Relaxed structures from a DFT study of SiCl2I adsorbed on Si-terminated MnP-type RhSi(011) (axes b < a < c)

They can include metastable forms and reference structures, such as a clean host or a free molecule. Learned potentials proposed many of the starting structures, and made any amorphous part.

A slab (Cl2IRh48Si49), relaxed in rev-vdW-DF2 with the first 48 atoms held:
100
Lattice="13.2151 0 0 -5.5688 11.9845 0 0 0 22.5" pbc="T T F"
Si 12.645 1.027 6
Si 5.431 1.414 6
Si 7.949 4.023 6
Si 0.735 4.41 6
Si 3.253 7.019 6
Si 9.255 7.406 6
Si -1.443 10.016 6
Si 4.559 10.403 6
Rh 10.353 0.718 6.726
Rh 1.421 2.201 6.726
Rh 5.657 3.714 6.726
Rh 9.94 5.197 6.726
Rh 0.961 6.71 6.726
Rh 5.244 8.194 6.726
Rh -3.735 9.707 6.726
Rh 0.548 11.19 6.726
Rh 3.475 0.243 6.992
Rh 7.711 1.756 6.992
Rh -1.221 3.239 6.992
Rh 3.015 4.752 6.992
Rh 7.298 6.235 6.992
Rh -1.681 7.748 6.992
Rh 2.602 9.231 6.992
Rh 6.838 10.744 6.992
Si 3.701 2.543 7.718
Si 9.702 2.93 7.718
Si -0.995 5.539 7.718
Si 5.006 5.926 7.718
Si 7.524 8.535 7.718
Si 0.31 8.922 7.718
Si 2.828 11.531 7.718
Si -4.386 11.918 7.718
Si 0.161 2.173 8.795
Si 6.162 2.559 8.795
Si 8.68 5.169 8.795
Si 1.466 5.556 8.795
Si 3.984 8.165 8.795
Si -3.23 8.552 8.795
Si -0.712 11.161 8.795
Si 5.289 11.548 8.795
Rh 6.848 0.35 9.521
Rh 11.084 1.863 9.521
Rh 2.152 3.346 9.521
Rh 6.388 4.859 9.521
Rh -2.544 6.343 9.521
Rh 1.692 7.856 9.521
Rh 5.975 9.339 9.521
Rh -3.004 10.852 9.521
Rh 4.221 1.391 9.729
Rh 8.44 2.918 9.726
Rh -0.473 4.394 9.733
Rh 3.743 5.913 9.731
Rh 8.048 7.388 9.732
Rh 3.359 10.388 9.719
Rh 7.569 11.908 9.732
Rh -0.939 8.938 9.766
Si 9.122 0.71 10.479
Si 1.93 1.082 10.485
Si 4.43 3.701 10.478
Si 10.446 4.083 10.483
Si -0.283 6.704 10.509
Si 5.748 7.074 10.478
Si 8.242 9.694 10.477
Si 1.083 10.082 10.453
Si -2.422 9.749 11.648
Si 5.629 0.428 11.664
Si 11.7 0.791 11.667
Si 0.917 3.457 11.661
Si 7.012 3.781 11.661
Si 9.454 6.448 11.667
Si 2.294 6.785 11.672
Si 4.718 9.441 11.659
Rh 7.707 1.568 12.249
Rh 2.406 9.157 12.225
Rh 3.315 0.15 12.263
Rh -1.385 3.163 12.259
Rh 3.015 4.57 12.259
Rh 7.136 6.159 12.254
Rh -1.694 7.543 12.316
Rh 6.826 10.559 12.255
Rh 0.715 1.162 12.505
Rh 5.018 2.624 12.489
Rh 9.233 4.157 12.5
Rh 0.321 5.63 12.51
Rh 4.526 7.151 12.498
Rh 8.827 8.623 12.498
Rh -0.235 10.084 12.521
Rh 4.137 11.618 12.488
Si 9.924 1.94 13.044
Si 2.718 2.334 13.032
Si 5.243 4.937 13.033
Si 6.517 8.33 13.038
Si -4.171 10.933 13.043
Si -1.991 5.334 13.084
Si 1.849 11.312 13.126
Si 0.567 7.913 13.175
Si -0.596 10.066 14.774
Cl 0.416 8.181 15.587
I 1.067 11.728 15.895
Cl -2.279 10.098 16.001

A slab (Cl2IRh48Si49), relaxed in rev-vdW-DF2 with the first 48 atoms held:
100
Lattice="13.2151 0 0 -5.5688 11.9845 0 0 0 22.5" pbc="T T F"
Si 12.645 1.027 6
Si 5.431 1.414 6
Si 7.949 4.023 6
Si 0.735 4.41 6
Si 3.253 7.019 6
Si 9.255 7.406 6
Si -1.443 10.016 6
Si 4.559 10.403 6
Rh 10.353 0.718 6.726
Rh 1.421 2.201 6.726
Rh 5.657 3.714 6.726
Rh 9.94 5.197 6.726
Rh 0.961 6.71 6.726
Rh 5.244 8.194 6.726
Rh -3.735 9.707 6.726
Rh 0.548 11.19 6.726
Rh 3.475 0.243 6.992
Rh 7.711 1.756 6.992
Rh -1.221 3.239 6.992
Rh 3.015 4.752 6.992
Rh 7.298 6.235 6.992
Rh -1.681 7.748 6.992
Rh 2.602 9.231 6.992
Rh 6.838 10.744 6.992
Si 3.701 2.543 7.718
Si 9.702 2.93 7.718
Si -0.995 5.539 7.718
Si 5.006 5.926 7.718
Si 7.524 8.535 7.718
Si 0.31 8.922 7.718
Si 2.828 11.531 7.718
Si -4.386 11.918 7.718
Si 0.161 2.173 8.795
Si 6.162 2.559 8.795
Si 8.68 5.169 8.795
Si 1.466 5.556 8.795
Si 3.984 8.165 8.795
Si -3.23 8.552 8.795
Si -0.712 11.161 8.795
Si 5.289 11.548 8.795
Rh 6.848 0.35 9.521
Rh 11.084 1.863 9.521
Rh 2.152 3.346 9.521
Rh 6.388 4.859 9.521
Rh -2.544 6.343 9.521
Rh 1.692 7.856 9.521
Rh 5.975 9.339 9.521
Rh -3.004 10.852 9.521
Rh 8.444 2.919 9.735
Rh -0.478 4.391 9.732
Rh 3.746 5.911 9.733
Rh 8.049 7.394 9.744
Rh -0.946 8.915 9.741
Rh 3.344 10.389 9.737
Rh 7.566 11.903 9.724
Rh 4.217 1.397 9.799
Si 9.132 0.71 10.493
Si 1.907 1.091 10.465
Si 4.433 3.712 10.51
Si 10.45 4.079 10.488
Si -0.265 6.698 10.483
Si 5.751 7.077 10.485
Si 8.245 9.701 10.473
Si 1.048 10.069 10.498
Si 5.65 0.477 11.61
Si 0.923 3.482 11.641
Si -2.377 9.78 11.635
Si 11.716 0.812 11.655
Si 7.021 3.811 11.651
Si 9.45 6.459 11.667
Si 2.318 6.795 11.652
Si 4.733 9.464 11.66
Rh 7.731 1.602 12.28
Rh -1.359 3.174 12.275
Rh 3.025 4.594 12.283
Rh 7.144 6.171 12.282
Rh -1.667 7.589 12.27
Rh 2.433 9.166 12.276
Rh 6.825 10.578 12.258
Rh 3.372 0.118 12.434
Rh 0.75 1.165 12.494
Rh 9.249 4.168 12.513
Rh 0.324 5.644 12.51
Rh 4.539 7.173 12.506
Rh 8.839 8.642 12.492
Rh 4.155 11.649 12.521
Rh 5.025 2.627 12.572
Rh -0.146 10.195 12.579
Si 5.245 4.971 13.039
Si 0.561 7.941 13.042
Si 6.53 8.349 13.041
Si -4.201 10.93 13.042
Si 1.884 11.33 13.043
Si 9.971 1.96 13.067
Si 2.672 2.411 13.054
Si -1.976 5.352 13.053
Si -1.575 11.91 14.642
I 5.882 1.608 15.237
Cl -1.029 10.13 15.61
Cl 2.532 0.658 15.985

A slab (Cl2IRh48Si49), relaxed in rev-vdW-DF2 with the first 48 atoms held:
100
Lattice="13.2151 0 0 -5.5688 11.9845 0 0 0 22.5" pbc="T T F"
Si 12.645 1.027 6
Si 5.431 1.414 6
Si 7.949 4.023 6
Si 0.735 4.41 6
Si 3.253 7.019 6
Si 9.255 7.406 6
Si -1.443 10.016 6
Si 4.559 10.403 6
Rh 10.353 0.718 6.726
Rh 1.421 2.201 6.726
Rh 5.657 3.714 6.726
Rh 9.94 5.197 6.726
Rh 0.961 6.71 6.726
Rh 5.244 8.194 6.726
Rh -3.735 9.707 6.726
Rh 0.548 11.19 6.726
Rh 3.475 0.243 6.992
Rh 7.711 1.756 6.992
Rh -1.221 3.239 6.992
Rh 3.015 4.752 6.992
Rh 7.298 6.235 6.992
Rh -1.681 7.748 6.992
Rh 2.602 9.231 6.992
Rh 6.838 10.744 6.992
Si 3.701 2.543 7.718
Si 9.702 2.93 7.718
Si -0.995 5.539 7.718
Si 5.006 5.926 7.718
Si 7.524 8.535 7.718
Si 0.31 8.922 7.718
Si 2.828 11.531 7.718
Si -4.386 11.918 7.718
Si 0.161 2.173 8.795
Si 6.162 2.559 8.795
Si 8.68 5.169 8.795
Si 1.466 5.556 8.795
Si 3.984 8.165 8.795
Si -3.23 8.552 8.795
Si -0.712 11.161 8.795
Si 5.289 11.548 8.795
Rh 6.848 0.35 9.521
Rh 11.084 1.863 9.521
Rh 2.152 3.346 9.521
Rh 6.388 4.859 9.521
Rh -2.544 6.343 9.521
Rh 1.692 7.856 9.521
Rh 5.975 9.339 9.521
Rh -3.004 10.852 9.521
Rh 4.228 1.399 9.725
Rh 8.441 2.92 9.728
Rh -0.478 4.388 9.718
Rh 3.745 5.915 9.734
Rh 8.046 7.39 9.734
Rh -0.952 8.909 9.733
Rh 3.351 10.382 9.729
Rh 7.584 11.937 9.778
Si 9.116 0.712 10.476
Si 1.944 1.094 10.463
Si 4.432 3.705 10.481
Si 10.445 4.079 10.482
Si -0.267 6.696 10.484
Si 5.753 7.075 10.482
Si 8.241 9.696 10.505
Si 1.054 10.072 10.482
Si 0.916 3.459 11.635
Si 5.604 0.458 11.661
Si 11.66 0.786 11.66
Si 7.011 3.781 11.665
Si 9.441 6.45 11.668
Si 2.313 6.787 11.666
Si 4.751 9.44 11.661
Si -2.394 9.769 11.662
Rh 3.279 0.169 12.23
Rh -1.375 3.163 12.236
Rh 7.708 1.564 12.256
Rh 3.009 4.565 12.265
Rh 7.14 6.157 12.26
Rh -1.683 7.563 12.27
Rh 2.437 9.16 12.264
Rh 6.828 10.553 12.303
Rh 5.012 2.635 12.5
Rh 9.233 4.144 12.499
Rh 0.321 5.632 12.501
Rh 4.539 7.152 12.499
Rh 8.838 8.627 12.523
Rh -0.171 10.156 12.497
Rh 4.133 11.608 12.464
Rh 0.639 1.148 12.617
Si 2.712 2.332 13.017
Si 5.239 4.942 13.039
Si -1.989 5.322 13.049
Si 0.544 7.942 13.042
Si 6.53 8.33 13.068
Si -4.149 10.925 13.085
Si 1.828 11.337 13.054
Si 9.922 1.939 13.152
Si 0.038 1.587 14.809
I 10.674 1.34 15.664
Cl 0.461 3.452 15.68
Cl 0.844 0.257 16.241

A slab (Cl2IRh48Si49), relaxed in rev-vdW-DF2 with the first 48 atoms held:
100
Lattice="13.2151 0 0 -5.5688 11.9845 0 0 0 22.5" pbc="T T F"
Si 12.645 1.027 6
Si 5.431 1.414 6
Si 7.949 4.023 6
Si 0.735 4.41 6
Si 3.253 7.019 6
Si 9.255 7.406 6
Si -1.443 10.016 6
Si 4.559 10.403 6
Rh 10.353 0.718 6.726
Rh 1.421 2.201 6.726
Rh 5.657 3.714 6.726
Rh 9.94 5.197 6.726
Rh 0.961 6.71 6.726
Rh 5.244 8.194 6.726
Rh -3.735 9.707 6.726
Rh 0.548 11.19 6.726
Rh 3.475 0.243 6.992
Rh 7.711 1.756 6.992
Rh -1.221 3.239 6.992
Rh 3.015 4.752 6.992
Rh 7.298 6.235 6.992
Rh -1.681 7.748 6.992
Rh 2.602 9.231 6.992
Rh 6.838 10.744 6.992
Si 3.701 2.543 7.718
Si 9.702 2.93 7.718
Si -0.995 5.539 7.718
Si 5.006 5.926 7.718
Si 7.524 8.535 7.718
Si 0.31 8.922 7.718
Si 2.828 11.531 7.718
Si -4.386 11.918 7.718
Si 0.161 2.173 8.795
Si 6.162 2.559 8.795
Si 8.68 5.169 8.795
Si 1.466 5.556 8.795
Si 3.984 8.165 8.795
Si -3.23 8.552 8.795
Si -0.712 11.161 8.795
Si 5.289 11.548 8.795
Rh 6.848 0.35 9.521
Rh 11.084 1.863 9.521
Rh 2.152 3.346 9.521
Rh 6.388 4.859 9.521
Rh -2.544 6.343 9.521
Rh 1.692 7.856 9.521
Rh 5.975 9.339 9.521
Rh -3.004 10.852 9.521
Rh 4.228 1.405 9.742
Rh -0.471 4.389 9.732
Rh 3.748 5.918 9.731
Rh 8.047 7.39 9.723
Rh -0.948 8.915 9.738
Rh 3.349 10.384 9.727
Rh 7.57 11.907 9.735
Rh 8.436 2.905 9.78
Si 9.134 0.695 10.479
Si 1.929 1.082 10.489
Si 4.43 3.715 10.475
Si 10.462 4.081 10.476
Si -0.266 6.699 10.483
Si 5.755 7.079 10.487
Si 8.249 9.696 10.488
Si 1.065 10.063 10.466
Si 5.608 0.445 11.628
Si 6.99 3.839 11.648
Si 11.716 0.802 11.658
Si 0.936 3.459 11.665
Si 9.448 6.473 11.66
Si 2.329 6.764 11.667
Si 4.751 9.458 11.667
Si -2.391 9.787 11.667
Rh 7.158 6.188 12.244
Rh 2.456 9.137 12.246
Rh 3.313 0.168 12.27
Rh -1.367 3.172 12.269
Rh 3.04 4.553 12.261
Rh -1.673 7.577 12.272
Rh 6.828 10.58 12.273
Rh 0.721 1.173 12.511
Rh 7.632 1.627 12.454
Rh 5.022 2.614 12.504
Rh 9.238 4.162 12.478
Rh 0.328 5.631 12.501
Rh 4.548 7.147 12.505
Rh 8.835 8.642 12.51
Rh -0.149 10.145 12.481
Rh 4.119 11.66 12.513
Si -1.985 5.346 13.038
Si 0.559 7.931 13.041
Si 1.847 11.278 13.031
Si 9.981 1.963 13.054
Si 2.718 2.346 13.07
Si 5.259 4.952 13.147
Si 6.531 8.335 13.064
Si -4.153 10.941 13.054
Si 6.981 1.999 14.636
Cl 5.624 0.725 15.607
I 6.137 4.349 15.646
Cl 8.645 1.877 15.962

A slab (Cl2IRh48Si49), relaxed in rev-vdW-DF2 with the first 48 atoms held:
100
Lattice="13.2151 0 0 -5.5688 11.9845 0 0 0 22.5" pbc="T T F"
Si 12.645 1.027 6
Si 5.431 1.414 6
Si 7.949 4.023 6
Si 0.735 4.41 6
Si 3.253 7.019 6
Si 9.255 7.406 6
Si -1.443 10.016 6
Si 4.559 10.403 6
Rh 10.353 0.718 6.726
Rh 1.421 2.201 6.726
Rh 5.657 3.714 6.726
Rh 9.94 5.197 6.726
Rh 0.961 6.71 6.726
Rh 5.244 8.194 6.726
Rh -3.735 9.707 6.726
Rh 0.548 11.19 6.726
Rh 3.475 0.243 6.992
Rh 7.711 1.756 6.992
Rh -1.221 3.239 6.992
Rh 3.015 4.752 6.992
Rh 7.298 6.235 6.992
Rh -1.681 7.748 6.992
Rh 2.602 9.231 6.992
Rh 6.838 10.744 6.992
Si 3.701 2.543 7.718
Si 9.702 2.93 7.718
Si -0.995 5.539 7.718
Si 5.006 5.926 7.718
Si 7.524 8.535 7.718
Si 0.31 8.922 7.718
Si 2.828 11.531 7.718
Si -4.386 11.918 7.718
Si 0.161 2.173 8.795
Si 6.162 2.559 8.795
Si 8.68 5.169 8.795
Si 1.466 5.556 8.795
Si 3.984 8.165 8.795
Si -3.23 8.552 8.795
Si -0.712 11.161 8.795
Si 5.289 11.548 8.795
Rh 6.848 0.35 9.521
Rh 11.084 1.863 9.521
Rh 2.152 3.346 9.521
Rh 6.388 4.859 9.521
Rh -2.544 6.343 9.521
Rh 1.692 7.856 9.521
Rh 5.975 9.339 9.521
Rh -3.004 10.852 9.521
Rh 4.223 1.398 9.734
Rh 8.44 2.916 9.733
Rh -0.472 4.39 9.73
Rh 8.051 7.391 9.725
Rh -0.951 8.913 9.728
Rh 3.345 10.381 9.718
Rh 7.568 11.908 9.734
Rh 3.761 5.945 9.778
Si 9.125 0.704 10.485
Si 1.93 1.083 10.482
Si 4.418 3.704 10.505
Si 10.446 4.08 10.483
Si -0.276 6.705 10.476
Si 5.768 7.086 10.462
Si 8.255 9.698 10.481
Si 1.053 10.072 10.482
Si 4.739 9.453 11.634
Si 5.618 0.459 11.668
Si 11.705 0.795 11.666
Si 0.927 3.449 11.661
Si 6.998 3.777 11.662
Si 9.428 6.451 11.661
Si 2.268 6.778 11.66
Si -2.38 9.774 11.665
Rh 7.102 6.162 12.229
Rh 2.448 9.155 12.237
Rh 3.317 0.166 12.26
Rh 7.71 1.571 12.27
Rh -1.387 3.168 12.264
Rh 3.005 4.562 12.303
Rh -1.684 7.557 12.257
Rh 6.833 10.558 12.265
Rh 0.716 1.161 12.499
Rh 5.015 2.636 12.523
Rh 9.221 4.165 12.497
Rh 0.31 5.617 12.465
Rh 8.836 8.628 12.5
Rh -0.159 10.137 12.499
Rh 4.144 11.624 12.502
Rh 4.462 7.142 12.618
Si 9.936 1.951 13.042
Si 6.536 8.325 13.016
Si -4.153 10.935 13.04
Si 1.834 11.315 13.049
Si 2.707 2.338 13.068
Si 5.243 4.933 13.085
Si -1.995 5.345 13.054
Si 0.53 7.932 13.152
Si 3.86 7.597 14.806
I 1.284 7.337 15.666
Cl 4.274 9.471 15.664
Cl 4.675 6.283 16.246
